Relaxed structures from a DFT study of an adlayer of CH3 on Mo/N-terminated β-Mo2N(001)

They can include metastable forms and reference structures, such as a clean host or a free molecule. Learned potentials proposed many of the starting structures, and made any amorphous part.

A slab (C12H36Mo72N36), relaxed in rev-vdW-DF2 with the first 72 atoms held:
156
Lattice="12.0037 0 0 -3.0009 9.0027 0 0 0 27.5" pbc="T T F"
Mo 1.511 1.5 6
Mo 7.512 1.5 6
Mo -1.49 4.501 6
Mo 4.511 4.501 6
Mo 1.51 7.502 6
Mo 7.512 7.502 6
N 0.01 0 6.094
N 6.012 0 6.094
N 3.011 3.001 6.094
N 9.013 3.001 6.094
N 0.01 6.002 6.094
N 6.012 6.002 6.094
Mo 4.511 1.5 6.189
Mo 10.513 1.5 6.189
Mo 1.511 4.501 6.189
Mo 7.512 4.501 6.189
Mo -1.49 7.502 6.189
Mo 4.511 7.502 6.189
Mo 3.011 0 7.997
Mo 9.013 0 7.997
Mo 0.01 3.001 7.997
Mo 6.012 3.001 7.997
Mo 3.011 6.002 7.997
Mo 9.013 6.002 7.997
N 1.511 1.5 8.091
N 7.512 1.5 8.091
N -1.49 4.501 8.091
N 4.511 4.501 8.091
N 1.51 7.502 8.091
N 7.512 7.502 8.091
Mo 0.01 0 8.185
Mo 6.012 0 8.185
Mo 3.011 3.001 8.185
Mo 9.013 3.001 8.185
Mo 0.01 6.002 8.185
Mo 6.012 6.002 8.185
Mo 4.511 1.5 9.993
Mo 10.513 1.5 9.993
Mo 1.511 4.501 9.993
Mo 7.512 4.501 9.993
Mo -1.49 7.502 9.993
Mo 4.511 7.502 9.993
N 3.011 0 10.088
N 9.013 0 10.088
N 0.01 3.001 10.088
N 6.012 3.001 10.088
N 3.011 6.002 10.088
N 9.013 6.002 10.088
Mo 1.511 1.5 10.182
Mo 7.512 1.5 10.182
Mo -1.49 4.501 10.182
Mo 4.511 4.501 10.182
Mo 1.51 7.502 10.182
Mo 7.512 7.502 10.182
Mo 0.01 0 11.99
Mo 6.012 0 11.99
Mo 3.011 3.001 11.99
Mo 9.013 3.001 11.99
Mo 0.01 6.002 11.99
Mo 6.012 6.002 11.99
N 4.511 1.5 12.084
N 10.513 1.5 12.084
N 1.511 4.501 12.084
N 7.512 4.501 12.084
N -1.49 7.502 12.084
N 4.511 7.502 12.084
Mo 3.011 0 12.178
Mo 9.013 0 12.178
Mo 0.01 3.001 12.178
Mo 6.012 3.001 12.178
Mo 3.011 6.002 12.178
Mo 9.013 6.002 12.178
N 0.001 0.02 14.003
N 6.003 0.019 14.002
N 3.019 2.982 14.002
N 9.021 2.982 14.003
Mo -1.506 4.526 14.045
Mo 4.497 4.526 14.045
Mo 1.524 7.478 14.046
Mo 7.526 7.478 14.046
Mo 1.51 1.501 14.147
Mo 7.512 1.501 14.147
N 0.009 6.002 14.067
N 6.011 6.002 14.067
Mo 4.511 1.501 14.304
Mo 10.512 1.501 14.304
Mo 1.547 4.481 14.255
Mo 7.548 4.481 14.255
Mo -1.529 7.522 14.255
Mo 4.473 7.522 14.255
Mo 3.038 0.012 16.014
Mo 9.04 0.012 16.015
Mo -0.021 2.99 16.014
Mo 5.981 2.99 16.015
Mo 3.013 6.004 16.009
Mo 9.015 6.004 16.009
Mo 0.083 0.008 16.148
Mo 6.084 0.007 16.148
Mo 2.933 2.994 16.147
Mo 8.934 2.994 16.148
N 4.499 4.442 16.096
N 10.5 4.442 16.097
N 1.519 7.56 16.098
N 7.522 7.56 16.098
Mo 0.006 6.005 16.168
Mo 6.009 6.004 16.168
N 1.508 1.5 16.283
N 7.51 1.5 16.283
H 2.322 5.415 17.916
H 8.326 5.415 17.916
H 3.68 6.592 17.911
H 9.682 6.597 17.912
C 1.258 5.744 17.961
C 7.261 5.744 17.961
C -1.257 6.266 17.952
C 4.746 6.264 17.952
C 3.197 0.19 18.164
C 9.199 0.19 18.164
C -0.186 2.814 18.163
C 5.816 2.814 18.163
C 2.903 3.271 18.31
C 8.905 3.271 18.312
C -2.894 8.738 18.313
C 3.108 8.737 18.313
H 4.078 0.781 18.398
H 10.081 0.779 18.399
H 4.934 2.224 18.395
H 10.936 2.223 18.395
H -1.257 5.303 18.465
H 4.747 5.301 18.465
H 1.259 6.709 18.471
H 7.262 6.709 18.471
H 2.322 0.691 18.571
H 8.324 0.692 18.57
H 0.688 2.314 18.574
H 6.689 2.313 18.575
H 0.843 4.997 18.638
H 6.847 4.996 18.637
H -0.842 7.017 18.625
H 5.157 7.016 18.627
H 1.92 3.562 18.666
H 7.922 3.561 18.669
H -0.328 3.779 18.657
H 5.675 3.779 18.658
H 3.61 4.026 18.658
H 9.613 4.026 18.66
H 2.402 7.981 18.659
H 8.402 7.983 18.66
H 0.336 8.229 18.662
H 6.336 8.229 18.66
H -1.912 8.45 18.675
H 4.09 8.451 18.673
H -0.138 0.662 18.836
H 5.863 0.661 18.836
H 3.144 2.344 18.835
H 9.147 2.344 18.837

A slab (C12H36Mo72N36), relaxed in rev-vdW-DF2 with the first 72 atoms held:
156
Lattice="12.0037 0 0 -3.0009 9.0027 0 0 0 27.5" pbc="T T F"
Mo 1.511 1.5 6
Mo 7.512 1.5 6
Mo -1.49 4.501 6
Mo 4.511 4.501 6
Mo 1.51 7.502 6
Mo 7.512 7.502 6
N 0.01 0 6.094
N 6.012 0 6.094
N 3.011 3.001 6.094
N 9.013 3.001 6.094
N 0.01 6.002 6.094
N 6.012 6.002 6.094
Mo 4.511 1.5 6.189
Mo 10.513 1.5 6.189
Mo 1.511 4.501 6.189
Mo 7.512 4.501 6.189
Mo -1.49 7.502 6.189
Mo 4.511 7.502 6.189
Mo 3.011 0 7.997
Mo 9.013 0 7.997
Mo 0.01 3.001 7.997
Mo 6.012 3.001 7.997
Mo 3.011 6.002 7.997
Mo 9.013 6.002 7.997
N 1.511 1.5 8.091
N 7.512 1.5 8.091
N -1.49 4.501 8.091
N 4.511 4.501 8.091
N 1.51 7.502 8.091
N 7.512 7.502 8.091
Mo 0.01 0 8.185
Mo 6.012 0 8.185
Mo 3.011 3.001 8.185
Mo 9.013 3.001 8.185
Mo 0.01 6.002 8.185
Mo 6.012 6.002 8.185
Mo 4.511 1.5 9.993
Mo 10.513 1.5 9.993
Mo 1.511 4.501 9.993
Mo 7.512 4.501 9.993
Mo -1.49 7.502 9.993
Mo 4.511 7.502 9.993
N 3.011 0 10.088
N 9.013 0 10.088
N 0.01 3.001 10.088
N 6.012 3.001 10.088
N 3.011 6.002 10.088
N 9.013 6.002 10.088
Mo 1.511 1.5 10.182
Mo 7.512 1.5 10.182
Mo -1.49 4.501 10.182
Mo 4.511 4.501 10.182
Mo 1.51 7.502 10.182
Mo 7.512 7.502 10.182
Mo 0.01 0 11.99
Mo 6.012 0 11.99
Mo 3.011 3.001 11.99
Mo 9.013 3.001 11.99
Mo 0.01 6.002 11.99
Mo 6.012 6.002 11.99
N 4.511 1.5 12.084
N 10.513 1.5 12.084
N 1.511 4.501 12.084
N 7.512 4.501 12.084
N -1.49 7.502 12.084
N 4.511 7.502 12.084
Mo 3.011 0 12.178
Mo 9.013 0 12.178
Mo 0.01 3.001 12.178
Mo 6.012 3.001 12.178
Mo 3.011 6.002 12.178
Mo 9.013 6.002 12.178
N 0.005 0.018 14.004
N 6.005 0.022 14.002
N 3.021 2.984 14.005
N 9.021 2.986 14.004
Mo 4.501 4.515 14.036
Mo 1.533 7.477 14.039
Mo 7.521 7.485 14.036
Mo 7.516 1.501 14.147
Mo -1.498 4.515 14.055
N 0.015 6.012 14.062
N 6.01 6.003 14.061
Mo 1.504 1.504 14.15
Mo 1.531 4.459 14.249
Mo 4.511 7.562 14.241
Mo 4.515 1.503 14.31
Mo 10.514 1.499 14.298
Mo 7.55 4.495 14.258
Mo -1.52 7.513 14.265
Mo 3.039 0.016 16.006
Mo 9.048 0.02 16.014
Mo -0.018 2.988 16.018
Mo 5.987 2.989 16.013
Mo 8.978 5.996 15.989
Mo 0.09 0 16.147
Mo 8.937 2.995 16.147
N 4.492 4.425 16.099
N 10.485 4.446 16.094
Mo 0.027 5.966 16.127
Mo 2.988 6.008 16.087
N 1.507 7.585 16.086
N 7.513 7.564 16.088
Mo 2.929 2.991 16.162
Mo 5.989 5.998 16.16
Mo 3.106 8.999 16.151
N 1.5 1.5 16.288
N 7.517 1.5 16.284
H 0.777 5.017 17.755
H 8.341 5.484 17.922
C 1.655 5.723 17.851
C 4.722 6.242 17.927
H 3.624 6.498 17.922
C 7.259 5.762 17.952
C -1.186 6.248 17.966
H 9.76 6.57 17.956
C 3.227 0.156 18.154
C 9.207 0.2 18.168
C 5.85 2.809 18.164
C -0.122 2.852 18.197
C 2.953 3.184 18.331
C 8.928 3.291 18.309
H 1.341 6.672 18.287
C -2.884 8.72 18.308
C 3.133 8.736 18.319
H 4.106 0.761 18.359
H 10.093 0.79 18.388
H 4.988 2.2 18.414
H 10.955 2.342 18.453
H -1.161 5.285 18.482
H 4.766 5.298 18.476
H 7.216 6.724 18.465
H 2.355 0.642 18.586
H 8.337 0.713 18.571
H 0.708 2.249 18.555
H 6.742 2.327 18.558
H 9.65 4.041 18.636
H 6.872 4.994 18.62
H 2.182 5.17 18.63
H -0.724 6.999 18.606
H 5.106 7.039 18.561
H 1.967 3.432 18.717
H 7.955 3.598 18.679
H 5.698 3.771 18.66
H 3.653 3.958 18.651
H 2.422 7.993 18.682
H 8.41 7.964 18.65
H 0.402 8.204 18.656
H 6.336 8.244 18.681
H -1.903 8.431 18.674
H 4.115 8.438 18.671
H -0.136 0.646 18.826
H 5.91 0.667 18.839
H 3.237 2.268 18.847
H 9.164 2.365 18.838
H -0.128 3.8 18.751

A slab (C12H36Mo72N36), relaxed in rev-vdW-DF2 with the first 72 atoms held:
156
Lattice="12.0037 0 0 -3.0009 9.0027 0 0 0 27.5" pbc="T T F"
Mo 1.511 1.5 6
Mo 7.512 1.5 6
Mo -1.49 4.501 6
Mo 4.511 4.501 6
Mo 1.51 7.502 6
Mo 7.512 7.502 6
N 0.01 0 6.094
N 6.012 0 6.094
N 3.011 3.001 6.094
N 9.013 3.001 6.094
N 0.01 6.002 6.094
N 6.012 6.002 6.094
Mo 4.511 1.5 6.189
Mo 10.513 1.5 6.189
Mo 1.511 4.501 6.189
Mo 7.512 4.501 6.189
Mo -1.49 7.502 6.189
Mo 4.511 7.502 6.189
Mo 3.011 0 7.997
Mo 9.013 0 7.997
Mo 0.01 3.001 7.997
Mo 6.012 3.001 7.997
Mo 3.011 6.002 7.997
Mo 9.013 6.002 7.997
N 1.511 1.5 8.091
N 7.512 1.5 8.091
N -1.49 4.501 8.091
N 4.511 4.501 8.091
N 1.51 7.502 8.091
N 7.512 7.502 8.091
Mo 0.01 0 8.185
Mo 6.012 0 8.185
Mo 3.011 3.001 8.185
Mo 9.013 3.001 8.185
Mo 0.01 6.002 8.185
Mo 6.012 6.002 8.185
Mo 4.511 1.5 9.993
Mo 10.513 1.5 9.993
Mo 1.511 4.501 9.993
Mo 7.512 4.501 9.993
Mo -1.49 7.502 9.993
Mo 4.511 7.502 9.993
N 3.011 0 10.088
N 9.013 0 10.088
N 0.01 3.001 10.088
N 6.012 3.001 10.088
N 3.011 6.002 10.088
N 9.013 6.002 10.088
Mo 1.511 1.5 10.182
Mo 7.512 1.5 10.182
Mo -1.49 4.501 10.182
Mo 4.511 4.501 10.182
Mo 1.51 7.502 10.182
Mo 7.512 7.502 10.182
Mo 0.01 0 11.99
Mo 6.012 0 11.99
Mo 3.011 3.001 11.99
Mo 9.013 3.001 11.99
Mo 0.01 6.002 11.99
Mo 6.012 6.002 11.99
N 4.511 1.5 12.084
N 10.513 1.5 12.084
N 1.511 4.501 12.084
N 7.512 4.501 12.084
N -1.49 7.502 12.084
N 4.511 7.502 12.084
Mo 3.011 0 12.178
Mo 9.013 0 12.178
Mo 0.01 3.001 12.178
Mo 6.012 3.001 12.178
Mo 3.011 6.002 12.178
Mo 9.013 6.002 12.178
N 0.003 0.022 14.003
N 6.007 0.018 14.003
N 3.019 2.986 14.004
N 9.022 2.984 14.005
Mo -1.502 4.515 14.038
Mo 1.519 7.485 14.035
Mo 7.534 7.476 14.037
Mo 1.513 1.501 14.146
Mo 7.506 1.504 14.15
Mo 4.505 4.515 14.058
N 0.008 6.003 14.06
N 6.017 6.012 14.063
Mo 7.533 4.459 14.249
Mo -1.49 7.563 14.241
Mo 4.512 1.499 14.298
Mo 10.517 1.502 14.31
Mo 1.55 4.496 14.257
Mo 4.482 7.512 14.267
Mo 3.047 0.02 16.013
Mo 9.042 0.016 16.007
Mo -0.013 2.989 16.013
Mo 5.985 2.988 16.019
Mo 2.972 5.995 15.988
Mo 2.936 2.993 16.148
N 4.481 4.445 16.097
N 10.493 4.424 16.101
Mo 6.025 5.96 16.13
Mo 8.989 6.009 16.086
N 1.51 7.562 16.087
N 7.507 7.583 16.084
Mo 3.091 9.001 16.146
Mo 8.931 2.991 16.162
Mo -0.014 5.995 16.159
Mo -2.895 8.997 16.151
N 1.514 1.498 16.283
N 7.501 1.499 16.288
H 6.782 5.012 17.751
C 7.658 5.721 17.85
H 2.34 5.479 17.923
C -1.28 6.24 17.927
H 9.625 6.493 17.924
C 1.259 5.757 17.95
C 4.819 6.24 17.974
H 3.761 6.561 17.96
C 3.205 0.196 18.168
C 9.228 0.155 18.155
C -0.153 2.806 18.162
C 5.88 2.847 18.197
C 8.955 3.183 18.332
C 2.925 3.286 18.31
H 7.341 6.671 18.281
C -2.87 8.733 18.318
C 3.118 8.714 18.306
H 4.091 0.786 18.39
H 10.106 0.759 18.363
H 10.987 2.197 18.407
H 4.953 2.338 18.451
H -1.231 5.297 18.476
H 4.844 5.276 18.488
H 1.212 6.718 18.466
H 8.354 0.641 18.585
H 2.335 0.708 18.571
H 6.71 2.242 18.554
H 0.737 2.323 18.557
H 3.645 4.037 18.641
H 0.869 4.986 18.614
H 8.182 5.17 18.632
H -0.894 7.039 18.558
H 5.28 6.99 18.617
H 2.407 7.96 18.647
H 7.969 3.429 18.717
H 1.951 3.588 18.68
H -0.307 3.767 18.661
H 9.653 3.959 18.651
H 8.422 7.99 18.681
H 0.334 8.24 18.679
H 6.4 8.202 18.655
H -1.888 8.435 18.67
H 4.099 8.422 18.669
H 5.869 0.641 18.825
H -0.095 0.663 18.838
H 9.241 2.267 18.847
H 3.163 2.359 18.838
H 5.875 3.794 18.754

A slab (C12H36Mo72N36), relaxed in rev-vdW-DF2 with the first 72 atoms held:
156
Lattice="12.0037 0 0 -3.0009 9.0027 0 0 0 27.5" pbc="T T F"
Mo 1.511 1.5 6
Mo 7.512 1.5 6
Mo -1.49 4.501 6
Mo 4.511 4.501 6
Mo 1.51 7.502 6
Mo 7.512 7.502 6
N 0.01 0 6.094
N 6.012 0 6.094
N 3.011 3.001 6.094
N 9.013 3.001 6.094
N 0.01 6.002 6.094
N 6.012 6.002 6.094
Mo 4.511 1.5 6.189
Mo 10.513 1.5 6.189
Mo 1.511 4.501 6.189
Mo 7.512 4.501 6.189
Mo -1.49 7.502 6.189
Mo 4.511 7.502 6.189
Mo 3.011 0 7.997
Mo 9.013 0 7.997
Mo 0.01 3.001 7.997
Mo 6.012 3.001 7.997
Mo 3.011 6.002 7.997
Mo 9.013 6.002 7.997
N 1.511 1.5 8.091
N 7.512 1.5 8.091
N -1.49 4.501 8.091
N 4.511 4.501 8.091
N 1.51 7.502 8.091
N 7.512 7.502 8.091
Mo 0.01 0 8.185
Mo 6.012 0 8.185
Mo 3.011 3.001 8.185
Mo 9.013 3.001 8.185
Mo 0.01 6.002 8.185
Mo 6.012 6.002 8.185
Mo 4.511 1.5 9.993
Mo 10.513 1.5 9.993
Mo 1.511 4.501 9.993
Mo 7.512 4.501 9.993
Mo -1.49 7.502 9.993
Mo 4.511 7.502 9.993
N 3.011 0 10.088
N 9.013 0 10.088
N 0.01 3.001 10.088
N 6.012 3.001 10.088
N 3.011 6.002 10.088
N 9.013 6.002 10.088
Mo 1.511 1.5 10.182
Mo 7.512 1.5 10.182
Mo -1.49 4.501 10.182
Mo 4.511 4.501 10.182
Mo 1.51 7.502 10.182
Mo 7.512 7.502 10.182
Mo 0.01 0 11.99
Mo 6.012 0 11.99
Mo 3.011 3.001 11.99
Mo 9.013 3.001 11.99
Mo 0.01 6.002 11.99
Mo 6.012 6.002 11.99
N 4.511 1.5 12.084
N 10.513 1.5 12.084
N 1.511 4.501 12.084
N 7.512 4.501 12.084
N -1.49 7.502 12.084
N 4.511 7.502 12.084
Mo 3.011 0 12.178
Mo 9.013 0 12.178
Mo 0.01 3.001 12.178
Mo 6.012 3.001 12.178
Mo 3.011 6.002 12.178
Mo 9.013 6.002 12.178
Mo 1.523 1.486 14.044
Mo 7.51 1.498 14.048
N 3.003 3.016 14.002
N 9.003 3.015 14
N 0.014 5.985 13.999
N 6.012 5.988 14.003
Mo 1.484 7.531 14.044
Mo 7.502 7.507 14.024
N 0.011 -0.001 14.064
Mo -1.494 4.495 14.131
Mo 4.513 4.499 14.145
N 3.005 8.997 14.077
Mo -1.495 7.434 14.234
Mo 4.495 1.541 14.255
Mo 10.466 1.491 14.26
Mo 1.502 4.492 14.297
Mo 7.508 4.496 14.294
Mo 4.528 7.488 14.285
Mo 9.094 0.029 15.956
Mo 0.024 3 16.012
Mo 6.039 3.022 16.024
Mo 3.006 6.035 15.999
Mo 9.009 6.005 15.988
N 7.537 1.54 16.097
N 1.516 1.562 16.113
Mo 9.078 2.986 16.145
Mo -0.036 5.95 16.146
N 1.496 7.434 16.096
N 7.498 7.429 16.073
Mo 0.02 9 16.066
Mo 5.978 0.058 16.174
Mo 3.067 3.019 16.157
Mo 5.96 5.962 16.15
Mo -2.976 8.977 16.164
N 4.496 4.503 16.282
N 10.494 4.493 16.264
C 4.283 0.343 17.847
H 5.226 0.969 17.786
C 10.715 0.16 17.947
H 9.615 0.397 17.924
H -0.595 8.411 17.869
C -1.695 8.648 17.921
H 5.02 8.288 18.027
C 8.911 5.931 18.128
C 3.031 6.237 18.131
C 4.115 8.905 18.097
C 0.114 3.103 18.157
C 6.12 3.168 18.199
C 9.123 2.75 18.317
C 2.987 2.908 18.33
H 8.359 5.02 18.34
C 0.084 5.995 18.323
C 5.999 6.093 18.328
H 7.407 0.902 18.41
H 0.916 3.769 18.443
H 3.958 6.732 18.363
H 1.5 8.404 18.354
H 1.27 0.559 18.524
H 7.041 3.674 18.479
H 5.3 3.791 18.542
H 2.224 6.849 18.519
H -2.036 7.803 18.519
H 7.765 8.201 18.457
H 11.092 0.93 18.62
H 3.756 0.987 18.551
H 0.323 2.132 18.611
H 9.973 2.159 18.635
H -0.807 3.511 18.558
H 3.043 5.278 18.649
H 1.023 5.524 18.607
H 9.888 5.845 18.588
H 8.371 6.759 18.577
H 2.327 2.099 18.654
H 6.093 2.217 18.748
H 8.241 2.264 18.729
H 6.854 5.547 18.712
H 6.087 7.11 18.735
H 3.969 2.763 18.778
H 9.232 3.707 18.838
H 2.583 3.814 18.787
H -0.679 5.391 18.812
H 5.137 5.619 18.793
H 0.075 6.987 18.792
H 3.508 8.461 18.892

A slab (C13H39Mo72N36), relaxed in rev-vdW-DF2 with the first 72 atoms held:
160
Lattice="12.0037 0 0 -3.0009 9.0027 0 0 0 27.5" pbc="T T F"
Mo 1.511 1.5 6
Mo 7.512 1.5 6
Mo -1.49 4.501 6
Mo 4.511 4.501 6
Mo 1.51 7.502 6
Mo 7.512 7.502 6
N 0.01 0 6.094
N 6.012 0 6.094
N 3.011 3.001 6.094
N 9.013 3.001 6.094
N 0.01 6.002 6.094
N 6.012 6.002 6.094
Mo 4.511 1.5 6.189
Mo 10.513 1.5 6.189
Mo 1.511 4.501 6.189
Mo 7.512 4.501 6.189
Mo -1.49 7.502 6.189
Mo 4.511 7.502 6.189
Mo 3.011 0 7.997
Mo 9.013 0 7.997
Mo 0.01 3.001 7.997
Mo 6.012 3.001 7.997
Mo 3.011 6.002 7.997
Mo 9.013 6.002 7.997
N 1.511 1.5 8.091
N 7.512 1.5 8.091
N -1.49 4.501 8.091
N 4.511 4.501 8.091
N 1.51 7.502 8.091
N 7.512 7.502 8.091
Mo 0.01 0 8.185
Mo 6.012 0 8.185
Mo 3.011 3.001 8.185
Mo 9.013 3.001 8.185
Mo 0.01 6.002 8.185
Mo 6.012 6.002 8.185
Mo 4.511 1.5 9.993
Mo 10.513 1.5 9.993
Mo 1.511 4.501 9.993
Mo 7.512 4.501 9.993
Mo -1.49 7.502 9.993
Mo 4.511 7.502 9.993
N 3.011 0 10.088
N 9.013 0 10.088
N 0.01 3.001 10.088
N 6.012 3.001 10.088
N 3.011 6.002 10.088
N 9.013 6.002 10.088
Mo 1.511 1.5 10.182
Mo 7.512 1.5 10.182
Mo -1.49 4.501 10.182
Mo 4.511 4.501 10.182
Mo 1.51 7.502 10.182
Mo 7.512 7.502 10.182
Mo 0.01 0 11.99
Mo 6.012 0 11.99
Mo 3.011 3.001 11.99
Mo 9.013 3.001 11.99
Mo 0.01 6.002 11.99
Mo 6.012 6.002 11.99
N 4.511 1.5 12.084
N 10.513 1.5 12.084
N 1.511 4.501 12.084
N 7.512 4.501 12.084
N -1.49 7.502 12.084
N 4.511 7.502 12.084
Mo 3.011 0 12.178
Mo 9.013 0 12.178
Mo 0.01 3.001 12.178
Mo 6.012 3.001 12.178
Mo 3.011 6.002 12.178
Mo 9.013 6.002 12.178
Mo 1.452 1.559 14.043
N 2.988 2.99 14.033
Mo -1.493 4.477 14.015
Mo 4.546 4.495 13.978
N 6.002 6.003 13.974
Mo 7.478 7.496 14.04
N 8.993 2.978 14.077
N 0.014 5.978 14.08
Mo 1.518 7.465 14.052
N -2.999 8.998 14.07
Mo 4.535 1.44 14.235
Mo 10.472 1.5 14.205
Mo 1.55 4.519 14.236
Mo 7.532 4.513 14.249
Mo -1.481 7.478 14.197
N 3.004 8.983 14.188
Mo 4.512 7.511 14.294
Mo 7.564 1.523 14.365
Mo 2.897 0.031 15.809
Mo 3.041 5.963 15.921
N 4.479 4.514 16.038
N -1.363 4.69 16.04
Mo 9.09 6.145 15.965
Mo 0.024 0.281 16.063
Mo 3.035 2.813 16.053
Mo 5.785 2.897 16.051
Mo 0.066 3.127 16.107
Mo 6.112 5.896 16.086
Mo 0.174 6.167 16.133
N 7.574 7.536 16.12
Mo 6.099 8.957 16.094
H 7.892 4.567 16.16
Mo 9.249 3.075 16.306
N 7.065 1.067 16.377
Mo 2.55 8.591 16.395
N 1.583 1.495 16.984
C 10.845 1.661 17.152
H 9.675 1.507 17.28
C 7.584 2.022 17.301
N 0.661 7.882 17.317
H 6.843 2.885 17.61
C 4.436 2.566 17.914
C 0.464 4.237 17.981
H 3.396 2.997 18.052
H 0.309 5.352 18.084
C 3.1 5.86 18.112
C 9.381 6.588 18.09
H 11.055 1.618 18.239
C 6.269 5.478 18.233
H 4.41 1.566 18.342
H 7.715 1.627 18.317
H 9.323 7.665 18.319
C 6.264 8.644 18.323
H 1.469 4.081 18.382
H 6.873 4.585 18.428
H 3.352 4.847 18.442
C 1.487 1.337 18.457
C 9.279 3.535 18.497
H -1.68 6.205 18.494
H 3.89 6.523 18.471
H 4.099 8.597 18.518
C 3.024 8.769 18.518
H 4.978 3.245 18.59
H 2.176 6.15 18.61
H 8.568 6.104 18.642
H 5.62 7.812 18.615
H 7.295 8.353 18.555
H 0.944 0.416 18.729
H -0.28 3.859 18.697
H 10.001 4.318 18.725
H 5.294 5.309 18.699
C 0.335 7.868 18.743
H 6.754 6.3 18.767
H 5.875 0.778 18.918
H 2.477 1.267 18.918
H 0.957 2.17 18.935
H 8.31 3.881 18.88
H -0.744 7.788 18.893
H 9.019 0.501 18.965
H 9.544 2.646 19.091
H 2.582 8.061 19.216
H 0.679 8.78 19.248
H 0.8 7.023 19.278
H 11.229 0.393 20.883
H 9.083 7.823 20.909
H 0.931 0.31 21.436
C 8.97 8.789 21.417
H 8.628 8.623 22.445

A slab (C13H39Mo72N36), relaxed in rev-vdW-DF2 with the first 72 atoms held:
160
Lattice="12.0037 0 0 -3.0009 9.0027 0 0 0 27.5" pbc="T T F"
Mo 1.511 1.5 6
Mo 7.512 1.5 6
Mo -1.49 4.501 6
Mo 4.511 4.501 6
Mo 1.51 7.502 6
Mo 7.512 7.502 6
N 0.01 0 6.094
N 6.012 0 6.094
N 3.011 3.001 6.094
N 9.013 3.001 6.094
N 0.01 6.002 6.094
N 6.012 6.002 6.094
Mo 4.511 1.5 6.189
Mo 10.513 1.5 6.189
Mo 1.511 4.501 6.189
Mo 7.512 4.501 6.189
Mo -1.49 7.502 6.189
Mo 4.511 7.502 6.189
Mo 3.011 0 7.997
Mo 9.013 0 7.997
Mo 0.01 3.001 7.997
Mo 6.012 3.001 7.997
Mo 3.011 6.002 7.997
Mo 9.013 6.002 7.997
N 1.511 1.5 8.091
N 7.512 1.5 8.091
N -1.49 4.501 8.091
N 4.511 4.501 8.091
N 1.51 7.502 8.091
N 7.512 7.502 8.091
Mo 0.01 0 8.185
Mo 6.012 0 8.185
Mo 3.011 3.001 8.185
Mo 9.013 3.001 8.185
Mo 0.01 6.002 8.185
Mo 6.012 6.002 8.185
Mo 4.511 1.5 9.993
Mo 10.513 1.5 9.993
Mo 1.511 4.501 9.993
Mo 7.512 4.501 9.993
Mo -1.49 7.502 9.993
Mo 4.511 7.502 9.993
N 3.011 0 10.088
N 9.013 0 10.088
N 0.01 3.001 10.088
N 6.012 3.001 10.088
N 3.011 6.002 10.088
N 9.013 6.002 10.088
Mo 1.511 1.5 10.182
Mo 7.512 1.5 10.182
Mo -1.49 4.501 10.182
Mo 4.511 4.501 10.182
Mo 1.51 7.502 10.182
Mo 7.512 7.502 10.182
Mo 0.01 0 11.99
Mo 6.012 0 11.99
Mo 3.011 3.001 11.99
Mo 9.013 3.001 11.99
Mo 0.01 6.002 11.99
Mo 6.012 6.002 11.99
N 4.511 1.5 12.084
N 10.513 1.5 12.084
N 1.511 4.501 12.084
N 7.512 4.501 12.084
N -1.49 7.502 12.084
N 4.511 7.502 12.084
Mo 3.011 0 12.178
Mo 9.013 0 12.178
Mo 0.01 3.001 12.178
Mo 6.012 3.001 12.178
Mo 3.011 6.002 12.178
Mo 9.013 6.002 12.178
N 2.964 2.991 14.04
Mo 4.509 4.542 13.99
N 0.019 5.971 14.034
N 5.977 6.011 13.97
Mo 1.548 7.51 13.979
Mo 7.483 7.463 14.026
Mo 1.464 1.516 14.106
Mo 7.481 1.492 14.098
N 3.001 8.978 14.077
N 9.005 8.987 14.092
Mo 4.491 1.459 14.232
Mo 10.449 1.472 14.194
N 8.974 2.967 14.191
Mo 10.508 4.479 14.156
Mo -1.481 7.483 14.206
Mo 1.553 4.538 14.254
Mo 7.523 4.49 14.254
Mo 4.5 7.498 14.322
Mo 2.949 0.06 15.795
Mo 5.64 2.909 15.995
N 4.433 4.579 16.034
Mo 0.185 6.21 16.013
Mo 9.142 6.22 16.012
Mo 6.028 8.896 16.025
Mo 0.044 0.183 16.113
Mo 2.972 2.867 16.066
Mo 6.156 5.887 16.07
Mo 2.979 6.003 16.087
N 7.55 7.499 16.083
N -1.171 4.767 16.211
N 7.328 1.275 16.254
Mo 0.17 2.991 16.29
Mo 9.529 3.32 16.303
Mo 2.785 8.822 16.275
H 7.661 3.368 16.798
N 1.371 7.467 17.044
N 1.637 1.403 17.052
H 9.677 1.481 17.134
C 10.819 1.561 17.248
C 7.513 2.293 17.26
H 6.584 2.5 17.86
C 4.37 2.652 17.918
C 9.464 7.343 17.909
H 3.361 3.157 18.035
H 8.193 2.048 18.083
H 8.996 8.345 18.102
C 6.428 5.533 18.227
C 3.277 5.658 18.227
C 5.952 8.59 18.216
H 0.127 6.317 18.321
H 10.885 1.475 18.351
H 4.294 1.669 18.37
C 0.422 3.645 18.383
H 4.087 4.975 18.44
C 0.844 7.176 18.373
H -1.567 7.356 18.399
H 5.2 7.832 18.439
C 5.914 0.095 18.47
C 1.734 1.166 18.513
C 9.408 3.963 18.465
H 6.422 4.477 18.529
H 8.795 6.712 18.516
H 4.926 3.31 18.602
H -0.087 4.596 18.55
H 7.351 5.958 18.628
H 6.919 8.23 18.579
H 2.354 0.288 18.72
H 1.47 3.771 18.667
H 10.002 4.851 18.701
H 2.364 5.251 18.673
H 3.519 6.605 18.721
H 8.695 0.484 18.803
H 6.488 0.952 18.837
H 8.382 4.161 18.796
H 5.614 6.018 18.777
H 0.283 8.017 18.791
H 3.402 8.219 18.906
H 4.933 0.156 18.959
H 0.751 0.974 18.964
H 2.176 2.002 19.062
H -0.032 2.932 19.085
H 9.799 3.134 19.082
H 1.594 6.879 19.11
H 11.081 0.368 20.899
H 7.74 7.618 21.008
H -2.572 8.203 21.079
C 8.395 8.425 21.36
H 8.321 8.511 22.45
